Relaxed structures from a DFT study of Pd on W's site in free-standing monolayer 2H-WSe2

They can include metastable forms and reference structures, such as a clean host or a free molecule. Learned potentials proposed many of the starting structures, and made any amorphous part.

A slab (PdSe72W35, charge +1, net moment 1 μB), relaxed in r2SCAN+rVV10:
108
Lattice="19.7951 0 0 -9.8975 17.143 0 0 0 19" pbc="T T F"
Se 6.596 1.905 7.835
Se 9.893 1.906 7.832
Se 13.183 1.907 7.833
Se 16.476 1.917 7.834
Se -1.656 4.82 7.811
Se 1.656 4.814 7.816
Se 4.948 4.76 7.835
Se 8.245 4.759 7.835
Se 11.541 4.762 7.834
Se 14.836 4.771 7.834
Se -3.303 7.631 7.832
Se 0.002 7.641 7.835
Se 3.304 7.631 7.834
Se 6.598 7.613 7.832
Se 9.895 7.612 7.834
Se 13.193 7.616 7.83
Se -4.941 10.466 7.832
Se -1.643 10.48 7.831
Se 1.653 10.483 7.831
Se 4.949 10.473 7.833
Se 8.243 10.461 7.833
Se 11.55 10.461 7.834
Se -6.549 13.296 7.808
Se -3.28 13.324 7.835
Se 0.007 13.333 7.831
Se 3.298 13.333 7.837
Se 6.577 13.317 7.812
Se 9.899 13.309 7.837
Se -8.174 16.106 7.848
Se -4.904 16.17 7.817
Se -1.638 16.19 7.834
Se 1.649 16.192 7.833
Se 4.93 16.18 7.816
Se 3.283 1.896 7.855
Se -0.03 2.009 7.85
Se 8.264 16.197 7.923
W 9.901 0.004 9.5
W 13.193 -0.001 9.5
W 16.421 0.011 9.5
Pd 0.412 0.237 9.499
W 1.633 2.95 9.5
W 4.948 2.857 9.501
W 8.245 2.854 9.501
W 11.538 2.858 9.5
W 14.829 2.865 9.5
W 18.07 2.957 9.5
W -3.304 5.731 9.5
W 0.003 5.737 9.501
W 3.304 5.727 9.501
W 6.595 5.712 9.501
W 9.894 5.711 9.501
W 13.19 5.718 9.5
W -1.653 8.582 9.5
W 1.655 8.584 9.501
W 4.954 8.571 9.501
W 8.244 8.562 9.501
W 11.548 8.562 9.5
W 14.842 8.568 9.5
W -6.587 11.416 9.5
W -3.292 11.421 9.5
W 0.005 11.432 9.5
W 3.301 11.427 9.5
W 6.595 11.424 9.5
W 9.895 11.406 9.5
W 8.212 14.208 9.501
W 11.603 14.165 9.5
W -4.93 14.276 9.5
W -1.636 14.285 9.5
W 1.649 14.289 9.5
W 4.953 14.286 9.5
W -6.53 17.084 9.5
W -3.288 17.141 9.501
Se 3.282 1.896 11.146
Se -0.03 2.008 11.149
Se 8.266 16.197 11.075
Se 6.596 1.905 11.167
Se 9.894 1.906 11.169
Se 13.184 1.907 11.167
Se 16.476 1.917 11.165
Se -1.656 4.82 11.19
Se 1.655 4.814 11.185
Se 4.948 4.76 11.168
Se 8.245 4.759 11.167
Se 11.542 4.762 11.167
Se 14.836 4.771 11.166
Se -3.304 7.631 11.168
Se 0.001 7.641 11.166
Se 3.304 7.631 11.168
Se 6.598 7.614 11.169
Se 9.895 7.613 11.167
Se 13.194 7.616 11.17
Se -4.941 10.466 11.168
Se -1.644 10.48 11.169
Se 1.653 10.483 11.17
Se 4.949 10.473 11.168
Se 8.243 10.461 11.168
Se 11.55 10.461 11.166
Se -6.549 13.297 11.192
Se -3.28 13.324 11.165
Se 0.007 13.333 11.169
Se 3.298 13.333 11.163
Se 6.577 13.317 11.188
Se 9.9 13.309 11.163
Se -8.175 16.107 11.152
Se -4.904 16.17 11.184
Se -1.637 16.189 11.167
Se 1.649 16.192 11.168
Se 4.93 16.181 11.184

A slab (PdSe72W35, charge +2), relaxed in HSE06:
108
Lattice="19.7233 0 0 -9.8616 17.0809 0 0 0 19" pbc="T T F"
Se -0.001 2.166 7.682
Se -1.671 4.858 7.801
Se 1.671 4.857 7.802
Se 3.273 1.862 7.865
Se 6.576 1.89 7.875
Se 9.862 1.896 7.874
Se 13.147 1.89 7.875
Se 16.449 1.863 7.864
Se 4.94 4.748 7.86
Se 8.221 4.741 7.878
Se 11.502 4.742 7.878
Se 14.783 4.748 7.86
Se -3.301 7.623 7.87
Se 0 7.645 7.855
Se 3.301 7.623 7.869
Se 6.583 7.594 7.882
Se 9.862 7.589 7.892
Se 13.14 7.594 7.883
Se -4.935 10.439 7.898
Se 4.935 10.439 7.897
Se 8.225 10.435 7.915
Se 11.499 10.435 7.915
Se -1.646 10.457 7.882
Se 1.646 10.457 7.882
Se -6.56 13.26 7.917
Se -3.283 13.279 7.904
Se 0 13.289 7.888
Se 3.283 13.279 7.903
Se 6.561 13.26 7.916
Se -4.9 16.093 7.89
Se -1.64 16.129 7.891
Se 1.64 16.129 7.89
Se 4.9 16.093 7.889
Se 9.862 13.289 7.978
Se -8.198 16.115 8.015
Se 8.2 16.116 8.015
W -1.63 2.964 9.422
W 1.631 2.963 9.426
W 9.862 0.01 9.548
W 4.923 2.849 9.522
W 8.218 2.84 9.54
W 11.505 2.84 9.54
W 14.801 2.849 9.521
W -3.297 5.715 9.519
W 0 5.731 9.49
W 3.297 5.714 9.519
W 6.572 5.691 9.538
W 9.862 5.686 9.545
W 13.152 5.691 9.538
W 4.938 8.537 9.549
W 14.785 8.537 9.55
W -1.647 8.557 9.536
W 1.647 8.557 9.535
W 6.575 0 9.554
W 13.149 0 9.553
W 8.217 8.527 9.562
W 11.506 8.527 9.562
W -3.284 11.38 9.561
W 0 11.393 9.552
W 3.284 11.381 9.561
W 6.568 11.366 9.579
W 9.862 11.362 9.597
W 13.155 11.366 9.58
W -8.146 14.177 9.635
W -4.919 14.217 9.581
W -1.636 14.233 9.559
W 1.636 14.233 9.559
W 4.919 14.217 9.58
W 8.146 14.177 9.634
W -6.491 17.039 9.581
W 6.492 17.039 9.58
Pd 9.863 16.61 9.778
Se 0 1.902 11.003
Se 16.496 1.922 11.149
Se 3.228 1.922 11.151
Se 6.561 1.911 11.202
Se 9.862 1.904 11.211
Se 13.162 1.911 11.201
Se 4.922 4.741 11.192
Se 8.214 4.738 11.203
Se 11.509 4.738 11.203
Se 14.801 4.741 11.191
Se -1.635 4.779 11.162
Se 1.636 4.78 11.163
Se -3.284 7.593 11.201
Se 0 7.599 11.187
Se 3.285 7.593 11.2
Se 6.571 7.573 11.217
Se 9.862 7.57 11.221
Se 13.153 7.573 11.217
Se -4.915 10.413 11.23
Se -1.636 10.434 11.217
Se 1.637 10.434 11.217
Se 4.915 10.414 11.229
Se 8.21 10.405 11.245
Se 11.513 10.404 11.245
Se -3.262 13.271 11.231
Se 0 13.283 11.225
Se 3.262 13.271 11.231
Se -1.633 16.139 11.216
Se 1.634 16.139 11.215
Se -6.512 13.22 11.279
Se 6.513 13.221 11.278
Se 9.862 13.246 11.274
Se -8.069 16.044 11.318
Se 8.071 16.045 11.316
Se -4.87 16.113 11.257
Se 4.871 16.113 11.256

A slab (PdSe72W35, charge +2, net moment 2 μB), relaxed in HSE06:
108
Lattice="19.7233 0 0 -9.8616 17.0809 0 0 0 19" pbc="T T F"
Se 6.569 1.899 7.831
Se 9.852 1.902 7.829
Se 13.124 1.906 7.833
Se 16.398 1.929 7.834
Se 4.926 4.74 7.835
Se 8.21 4.745 7.834
Se -1.655 4.785 7.813
Se 1.637 4.784 7.813
Se 11.492 4.75 7.832
Se 14.773 4.763 7.834
Se -3.292 7.596 7.831
Se -0.001 7.6 7.839
Se 3.291 7.594 7.837
Se 6.573 7.589 7.83
Se 9.855 7.591 7.833
Se 13.14 7.593 7.829
Se -4.917 10.42 7.83
Se -1.633 10.433 7.83
Se 1.648 10.437 7.83
Se 4.932 10.435 7.834
Se 8.219 10.436 7.832
Se 11.505 10.431 7.829
Se -6.513 13.232 7.811
Se -3.255 13.265 7.828
Se 0.011 13.28 7.83
Se 3.284 13.282 7.835
Se 6.553 13.273 7.814
Se 9.868 13.291 7.846
Se -8.075 16.049 7.815
Se -4.861 16.095 7.812
Se -1.626 16.128 7.832
Se 1.639 16.134 7.831
Se 4.897 16.123 7.81
Se -0.032 1.926 7.916
Se 3.257 1.883 7.854
Se 8.178 16.149 7.873
W 9.865 0.007 9.496
W 13.14 0.003 9.496
W 16.334 0.033 9.496
W 4.923 2.84 9.498
W 8.209 2.844 9.497
W 1.63 2.936 9.502
W 11.487 2.853 9.497
W 14.76 2.865 9.498
W 17.998 2.935 9.505
W -3.296 5.707 9.499
W -0.003 5.697 9.501
W 3.282 5.691 9.499
W 6.566 5.695 9.498
W 9.853 5.695 9.497
W 13.132 5.704 9.497
W -1.649 8.543 9.498
W 1.648 8.546 9.498
W 4.938 8.538 9.498
W 8.212 8.54 9.496
W 11.501 8.541 9.496
W 14.787 8.533 9.497
W -6.562 11.365 9.495
W -3.274 11.374 9.496
W 0.008 11.384 9.497
W 3.288 11.383 9.497
W 6.578 11.39 9.496
W 9.865 11.382 9.494
W -8.123 14.176 9.49
W -4.896 14.207 9.494
W -1.626 14.227 9.496
W 1.643 14.237 9.496
W 4.932 14.235 9.496
W 8.161 14.218 9.493
Pd 9.98 16.712 9.48
W -6.479 17.023 9.494
W -3.272 17.078 9.496
Se 3.259 1.879 11.141
Se -0.034 1.951 11.113
Se 9.869 13.295 11.138
Se 8.187 16.155 11.108
Se 6.57 1.897 11.162
Se 9.852 1.902 11.164
Se 13.123 1.905 11.162
Se 16.393 1.925 11.166
Se 4.928 4.739 11.162
Se 8.211 4.745 11.16
Se 11.491 4.75 11.162
Se -1.658 4.791 11.19
Se 1.639 4.786 11.189
Se 14.772 4.763 11.162
Se -3.293 7.599 11.165
Se -0.001 7.603 11.16
Se 3.292 7.595 11.16
Se 6.574 7.59 11.165
Se 9.855 7.592 11.16
Se 13.139 7.595 11.164
Se -4.919 10.422 11.161
Se -1.634 10.434 11.164
Se 1.649 10.439 11.165
Se 4.933 10.437 11.159
Se 8.22 10.438 11.159
Se 11.504 10.433 11.161
Se -6.517 13.235 11.176
Se -3.257 13.266 11.162
Se 0.011 13.28 11.163
Se 3.285 13.283 11.157
Se 6.555 13.275 11.175
Se -8.084 16.056 11.16
Se -4.863 16.094 11.176
Se -1.627 16.128 11.16
Se 1.639 16.134 11.162
Se 4.898 16.122 11.182

A slab (PdSe72W35, charge +2), relaxed in HSE06:
108
Lattice="19.7233 0 0 -9.8616 17.0809 0 0 0 19" pbc="T T F"
Se 6.567 1.902 7.834
Se 9.851 1.904 7.831
Se 13.126 1.91 7.837
Se 16.401 1.933 7.843
Se 4.923 4.742 7.841
Se 8.209 4.746 7.838
Se -1.655 4.785 7.826
Se 1.634 4.78 7.828
Se 11.492 4.751 7.836
Se 14.774 4.766 7.84
Se -3.29 7.597 7.837
Se 0 7.599 7.847
Se 3.289 7.593 7.843
Se 6.572 7.589 7.834
Se 9.854 7.59 7.835
Se 13.141 7.593 7.833
Se -4.915 10.418 7.832
Se -1.631 10.432 7.834
Se 1.648 10.436 7.834
Se 4.931 10.433 7.837
Se 8.217 10.434 7.832
Se 11.506 10.428 7.828
Se -6.506 13.224 7.804
Se -3.252 13.264 7.828
Se 0.012 13.28 7.831
Se 3.284 13.282 7.837
Se 6.549 13.268 7.811
Se 9.867 13.286 7.838
Se -8.06 16.035 7.793
Se -4.861 16.096 7.81
Se -1.626 16.13 7.833
Se 1.639 16.136 7.833
Se 4.896 16.124 7.807
Se 3.252 1.887 7.859
Se 8.163 16.138 7.856
Se -0.035 1.89 7.976
Pd 9.979 16.694 9.437
W 9.864 0.009 9.498
W 13.142 0.003 9.498
W 16.327 0.035 9.495
W 4.921 2.842 9.502
W 8.209 2.845 9.499
W 1.628 2.934 9.521
W 11.485 2.853 9.5
W 14.76 2.87 9.505
W 17.997 2.943 9.527
W -3.298 5.71 9.508
W -0.005 5.7 9.514
W 3.283 5.692 9.508
W 6.565 5.695 9.502
W 9.852 5.696 9.5
W 13.132 5.704 9.502
W -1.648 8.544 9.505
W 1.648 8.547 9.505
W 4.938 8.539 9.502
W 8.212 8.54 9.499
W 11.5 8.541 9.498
W 14.788 8.534 9.501
W -6.561 11.363 9.494
W -3.273 11.374 9.497
W 0.009 11.386 9.5
W 3.289 11.384 9.499
W 6.578 11.391 9.496
W 9.866 11.381 9.491
W -8.117 14.173 9.477
W -4.896 14.206 9.49
W -1.626 14.229 9.496
W 1.644 14.238 9.498
W 4.934 14.237 9.494
W 8.159 14.216 9.484
W -6.479 17.025 9.489
W -3.273 17.079 9.495
Se 3.263 1.873 11.148
Se 9.871 13.299 11.128
Se -8.095 16.058 11.139
Se 8.195 16.164 11.093
Se 6.569 1.897 11.163
Se 9.85 1.902 11.167
Se 13.121 1.905 11.164
Se 16.387 1.92 11.174
Se -0.037 1.982 11.154
Se 4.929 4.739 11.168
Se 8.211 4.745 11.163
Se -1.663 4.802 11.207
Se 1.641 4.791 11.202
Se 11.49 4.75 11.166
Se 14.769 4.766 11.17
Se -3.295 7.604 11.171
Se -0.001 7.608 11.169
Se 3.293 7.598 11.167
Se 6.575 7.591 11.169
Se 9.855 7.593 11.163
Se 13.138 7.597 11.168
Se -4.919 10.425 11.163
Se -1.634 10.438 11.168
Se 1.649 10.442 11.169
Se 4.935 10.439 11.162
Se 8.222 10.44 11.159
Se 11.504 10.435 11.16
Se -6.518 13.237 11.171
Se -3.258 13.268 11.161
Se 0.011 13.283 11.165
Se 3.287 13.285 11.158
Se 6.56 13.279 11.173
Se -4.867 16.093 11.172
Se -1.628 16.129 11.16
Se 1.639 16.136 11.162
Se 4.899 16.121 11.183

A slab (PdSe72W35, charge +1, net moment 1 μB), relaxed in HSE06:
108
Lattice="19.7233 0 0 -9.8616 17.0809 0 0 0 19" pbc="T T F"
Se 0.027 2.121 7.676
Se 3.325 1.896 7.826
Se 14.795 4.74 7.842
Se -1.66 4.831 7.792
Se 1.677 4.834 7.79
Se 4.953 4.764 7.837
Se -3.297 7.616 7.85
Se 0 7.633 7.834
Se 3.299 7.619 7.844
Se 16.463 1.846 7.855
Se 6.596 1.895 7.851
Se 9.873 1.896 7.853
Se 13.159 1.887 7.856
Se 8.233 4.746 7.853
Se 11.513 4.741 7.857
Se 6.587 7.598 7.861
Se 9.868 7.593 7.87
Se 13.147 7.593 7.862
Se -4.94 10.445 7.875
Se 1.637 10.45 7.86
Se 4.925 10.431 7.874
Se 8.224 10.437 7.891
Se 11.497 10.442 7.892
Se -1.652 10.453 7.859
Se 6.538 13.243 7.894
Se -6.576 13.281 7.889
Se -3.294 13.286 7.88
Se -0.01 13.286 7.865
Se 3.268 13.27 7.878
Se -4.914 16.109 7.86
Se -1.642 16.13 7.863
Se 1.634 16.124 7.867
Se 4.885 16.082 7.875
Se 9.851 13.299 7.958
Se 8.146 16.072 7.971
Se -8.245 16.174 8.012
W -1.587 2.925 9.409
W 1.687 2.93 9.413
W 3.381 0.026 9.547
W 6.58 -0.001 9.526
W 9.859 0.005 9.524
W 8.233 2.847 9.516
W 11.517 2.84 9.518
W 14.814 2.842 9.504
W 4.95 2.865 9.497
W -3.291 5.708 9.5
W 0.004 5.723 9.471
W 3.303 5.722 9.497
W 6.587 5.696 9.514
W 9.871 5.688 9.522
W 13.161 5.687 9.517
W 1.645 8.549 9.512
W 4.933 8.534 9.526
W 8.222 8.532 9.538
W 11.511 8.532 9.538
W 14.789 8.54 9.526
W -1.645 8.552 9.513
W -3.289 11.385 9.535
W -0.008 11.39 9.527
W 3.274 11.375 9.537
W -1.643 14.237 9.532
W 1.627 14.228 9.535
W 3.275 17.074 9.532
W 6.558 11.355 9.556
W 9.858 11.368 9.573
W 13.149 11.381 9.553
W -8.153 14.207 9.603
W -4.933 14.23 9.552
W 4.898 14.2 9.56
W 8.115 14.164 9.614
W 6.489 17.019 9.563
Pd 9.77 16.549 9.743
Se 0.031 1.857 10.979
Se 16.51 1.905 11.128
Se 3.281 1.952 11.143
Se -1.626 4.759 11.136
Se 1.646 4.766 11.137
Se 6.581 1.912 11.174
Se 9.871 1.903 11.185
Se 13.171 1.906 11.179
Se 8.226 4.742 11.18
Se 11.518 4.738 11.18
Se 14.811 4.735 11.171
Se 4.937 4.756 11.167
Se -3.281 7.59 11.177
Se 0.001 7.591 11.164
Se 3.283 7.591 11.18
Se 6.575 7.577 11.19
Se 9.868 7.574 11.195
Se 13.158 7.575 11.191
Se -4.921 10.423 11.202
Se -1.644 10.433 11.191
Se 1.627 10.427 11.191
Se 4.905 10.405 11.206
Se 8.21 10.407 11.22
Se 11.513 10.414 11.217
Se -6.529 13.246 11.249
Se -3.275 13.281 11.2
Se -0.012 13.281 11.198
Se 3.245 13.261 11.21
Se 9.858 13.258 11.243
Se -4.889 16.13 11.226
Se -1.639 16.139 11.191
Se 1.624 16.133 11.193
Se 4.853 16.101 11.23
Se 6.489 13.201 11.257
Se 8.015 16.005 11.324
Se -8.107 16.101 11.262

A slab (PdSe72W35, charge +1, net moment 3 μB), relaxed in HSE06:
108
Lattice="19.7233 0 0 -9.8616 17.0809 0 0 0 19" pbc="T T F"
Se 6.57 1.895 7.836
Se 9.854 1.898 7.835
Se 13.133 1.899 7.839
Se 16.41 1.908 7.844
Se -0.039 2.002 7.85
Se 4.927 4.741 7.836
Se 8.212 4.741 7.839
Se 11.496 4.743 7.838
Se -1.656 4.807 7.812
Se 1.645 4.798 7.817
Se 14.779 4.755 7.838
Se -3.294 7.605 7.836
Se -0.001 7.614 7.837
Se 3.29 7.603 7.837
Se 6.571 7.585 7.835
Se 9.856 7.584 7.838
Se 13.143 7.588 7.836
Se -4.922 10.425 7.836
Se -1.638 10.441 7.836
Se 1.646 10.444 7.835
Se 4.93 10.435 7.837
Se 8.211 10.423 7.839
Se 11.508 10.421 7.838
Se -6.526 13.243 7.812
Se -3.268 13.273 7.837
Se 0.007 13.284 7.835
Se 3.286 13.284 7.843
Se 6.555 13.272 7.818
Se 9.858 13.257 7.844
Se -8.147 16.045 7.85
Se -4.884 16.107 7.817
Se -1.632 16.128 7.837
Se 1.641 16.132 7.837
Se 4.91 16.121 7.818
Se 3.268 1.886 7.855
Se 8.229 16.138 7.926
W 9.863 0.003 9.5
W 16.35 0.008 9.505
Pd 0.402 0.231 9.483
W 4.927 2.844 9.498
W 8.211 2.842 9.5
W 11.492 2.846 9.501
W 1.62 2.936 9.495
W 14.771 2.858 9.501
W 18.007 2.952 9.498
W -3.296 5.713 9.501
W -0.001 5.717 9.499
W 3.287 5.704 9.499
W 6.567 5.69 9.5
W 9.855 5.689 9.501
W 13.139 5.696 9.501
W 4.935 8.539 9.5
W 8.211 8.528 9.501
W 11.503 8.53 9.501
W 14.787 8.537 9.501
W -1.648 8.55 9.501
W 1.646 8.552 9.5
W -6.562 11.369 9.501
W -3.281 11.378 9.501
W 0.005 11.389 9.501
W 3.288 11.383 9.501
W 6.569 11.385 9.501
W 9.861 11.362 9.501
W 11.56 14.118 9.498
W -4.91 14.221 9.499
W -1.632 14.23 9.5
W 1.641 14.236 9.501
W 4.936 14.236 9.502
W 8.182 14.155 9.505
W -6.509 17.015 9.495
W -3.278 17.075 9.499
W 3.283 17.077 9.501
Se 3.265 1.885 11.136
Se -0.039 1.989 11.134
Se -8.158 16.052 11.134
Se 8.209 16.126 11.1
Se 6.568 1.895 11.162
Se 9.853 1.898 11.166
Se 13.132 1.9 11.164
Se 16.412 1.911 11.16
Se 4.926 4.739 11.162
Se 8.211 4.74 11.162
Se 11.496 4.743 11.164
Se -1.654 4.805 11.186
Se 1.645 4.793 11.178
Se 14.78 4.756 11.165
Se -3.293 7.604 11.166
Se 0 7.612 11.163
Se 3.29 7.601 11.163
Se 6.57 7.584 11.166
Se 9.856 7.583 11.164
Se 13.143 7.588 11.167
Se -4.923 10.426 11.166
Se -1.638 10.441 11.166
Se 1.646 10.444 11.167
Se 4.93 10.434 11.165
Se 8.211 10.422 11.163
Se 11.509 10.421 11.165
Se -6.527 13.245 11.186
Se -3.269 13.274 11.163
Se 0.006 13.284 11.167
Se 3.285 13.283 11.159
Se 6.551 13.269 11.188
Se 9.861 13.257 11.159
Se -4.888 16.108 11.178
Se -1.634 16.129 11.163
Se 1.64 16.132 11.165
Se 4.905 16.12 11.188

A slab (PdSe72W35, charge +1, net moment 1 μB), relaxed in HSE06:
108
Lattice="19.7233 0 0 -9.8616 17.0809 0 0 0 19" pbc="T T F"
Se 6.571 1.895 7.836
Se 9.855 1.898 7.834
Se 13.131 1.899 7.836
Se 16.411 1.913 7.842
Se 4.927 4.741 7.836
Se 8.212 4.741 7.837
Se 11.496 4.744 7.836
Se -1.654 4.807 7.811
Se 1.646 4.796 7.817
Se 14.778 4.755 7.837
Se -3.294 7.603 7.835
Se 0 7.613 7.838
Se 3.291 7.602 7.836
Se 6.571 7.585 7.834
Se 9.857 7.584 7.836
Se 13.143 7.589 7.834
Se -4.923 10.426 7.834
Se -1.638 10.44 7.834
Se 1.646 10.443 7.834
Se 4.93 10.436 7.835
Se 8.211 10.423 7.836
Se 11.508 10.422 7.837
Se -6.526 13.246 7.814
Se -3.267 13.272 7.837
Se 0.008 13.282 7.833
Se 3.286 13.283 7.841
Se 6.556 13.273 7.818
Se 9.862 13.256 7.839
Se -4.879 16.105 7.816
Se -1.63 16.127 7.836
Se 1.641 16.131 7.836
Se 4.906 16.12 7.815
Se 3.267 1.885 7.86
Se -0.038 2.002 7.856
Se -8.144 16.052 7.858
Se 8.233 16.144 7.929
W 9.864 0.002 9.499
W 16.347 0.007 9.5
Pd 0.424 0.244 9.5
W 4.929 2.844 9.499
W 8.213 2.842 9.499
W 11.492 2.846 9.5
W 1.622 2.942 9.499
W 14.767 2.857 9.5
W 18.001 2.958 9.5
W -3.295 5.711 9.5
W 0 5.716 9.5
W 3.288 5.704 9.499
W 6.568 5.69 9.499
W 9.855 5.69 9.499
W 13.139 5.698 9.5
W -1.648 8.55 9.5
W 4.935 8.54 9.499
W 8.212 8.53 9.499
W 11.503 8.53 9.499
W 14.786 8.537 9.5
W 1.648 8.552 9.5
W -6.562 11.37 9.5
W -3.28 11.377 9.5
W 0.005 11.388 9.5
W 3.288 11.384 9.5
W 6.569 11.384 9.499
W 9.859 11.363 9.5
W 11.556 14.116 9.5
W -4.907 14.222 9.5
W -1.63 14.229 9.499
W 1.642 14.235 9.5
W 4.934 14.237 9.5
W 8.19 14.161 9.499
W -6.497 17.01 9.499
W -3.274 17.075 9.499
W 3.281 17.077 9.5
Se 3.268 1.885 11.137
Se -0.037 2.002 11.143
Se -8.143 16.053 11.141
Se 8.236 16.144 11.069
Se 6.571 1.895 11.162
Se 9.854 1.898 11.165
Se 13.13 1.899 11.164
Se 16.411 1.914 11.159
Se 4.928 4.74 11.162
Se 8.212 4.741 11.161
Se 11.496 4.744 11.163
Se -1.654 4.808 11.189
Se 1.646 4.797 11.181
Se 14.778 4.756 11.163
Se -3.294 7.604 11.165
Se 0 7.613 11.162
Se 3.291 7.602 11.162
Se 6.571 7.585 11.164
Se 9.856 7.584 11.163
Se 13.143 7.589 11.166
Se -4.923 10.426 11.165
Se -1.638 10.44 11.165
Se 1.647 10.443 11.165
Se 4.93 10.436 11.164
Se 8.211 10.423 11.163
Se 11.508 10.422 11.162
Se -6.526 13.246 11.186
Se -3.267 13.272 11.162
Se 0.007 13.282 11.166
Se 3.286 13.283 11.159
Se 6.556 13.273 11.181
Se 9.862 13.256 11.161
Se -4.878 16.106 11.182
Se -1.63 16.128 11.163
Se 1.64 16.131 11.164
Se 4.905 16.12 11.186

A slab (PdSe72W35, net moment 2 μB), relaxed in HSE06:
108
Lattice="19.7233 0 0 -9.8616 17.0809 0 0 0 19" pbc="T T F"
Se 0 2.079 7.705
Se -1.663 4.811 7.81
Se 1.663 4.811 7.809
Se 0 7.621 7.847
Se 3.303 1.882 7.855
Se 6.587 1.892 7.863
Se 9.862 1.899 7.863
Se 13.137 1.891 7.864
Se 16.42 1.882 7.856
Se 8.222 4.749 7.865
Se 11.501 4.749 7.866
Se 4.941 4.755 7.853
Se 14.782 4.754 7.854
Se -3.296 7.611 7.858
Se 3.296 7.612 7.858
Se 6.582 7.602 7.872
Se 9.862 7.601 7.881
Se 13.141 7.601 7.872
Se -4.931 10.439 7.883
Se -1.643 10.446 7.868
Se 1.644 10.446 7.868
Se 4.931 10.439 7.884
Se 8.225 10.452 7.902
Se 11.498 10.452 7.902
Se -6.553 13.27 7.9
Se -3.279 13.277 7.887
Se 0 13.282 7.872
Se 3.279 13.277 7.888
Se 6.553 13.269 7.9
Se -4.888 16.097 7.866
Se -1.633 16.125 7.87
Se 1.634 16.125 7.87
Se 4.888 16.097 7.867
Se 9.862 13.32 7.973
Se -8.185 16.146 8.012
Se 8.185 16.146 8.013
W -1.652 2.912 9.435
W 1.653 2.912 9.434
W 9.862 0.003 9.53
W 8.222 2.848 9.525
W 11.501 2.848 9.526
W 4.94 2.856 9.513
W 14.783 2.855 9.514
W -3.293 5.713 9.511
W 0 5.712 9.486
W 3.293 5.713 9.51
W 6.577 5.698 9.525
W 9.862 5.695 9.531
W 13.146 5.698 9.525
W -4.931 8.538 9.535
W -1.645 8.547 9.522
W 1.645 8.547 9.522
W 4.931 8.538 9.535
W 8.217 8.542 9.547
W 11.507 8.542 9.547
W -3.278 11.378 9.543
W 0 11.385 9.535
W 3.278 11.378 9.544
W -1.632 14.231 9.539
W 1.632 14.231 9.54
W -3.268 17.073 9.536
W 3.268 17.073 9.537
W -6.561 11.374 9.562
W 6.561 11.374 9.563
W 9.862 11.382 9.581
W -8.12 14.199 9.617
W -4.908 14.218 9.563
W 4.908 14.218 9.564
W 8.12 14.199 9.618
W -6.445 17.076 9.566
W 6.445 17.076 9.567
Pd 9.862 16.5 9.747
Se 0 1.838 11.011
Se -1.634 4.751 11.15
Se 1.635 4.75 11.15
Se 3.261 1.938 11.151
Se 6.576 1.907 11.185
Se 9.861 1.904 11.19
Se 13.147 1.907 11.186
Se 16.463 1.938 11.152
Se 4.928 4.75 11.178
Se 8.217 4.745 11.188
Se 11.506 4.745 11.189
Se 14.795 4.75 11.178
Se -3.281 7.589 11.188
Se 0 7.585 11.173
Se 3.281 7.588 11.188
Se 6.571 7.583 11.199
Se 9.862 7.583 11.202
Se 13.153 7.583 11.199
Se -4.911 10.417 11.21
Se -1.635 10.427 11.199
Se 1.634 10.427 11.199
Se 4.911 10.416 11.211
Se 8.21 10.423 11.225
Se 11.513 10.423 11.225
Se -3.256 13.27 11.21
Se 0 13.277 11.204
Se 3.256 13.27 11.211
Se 9.862 13.279 11.246
Se -4.854 16.114 11.245
Se -1.626 16.133 11.199
Se 1.626 16.133 11.199
Se 4.854 16.114 11.246
Se -6.504 13.231 11.26
Se 6.505 13.231 11.261
Se -8.045 16.075 11.295
Se 8.047 16.074 11.295
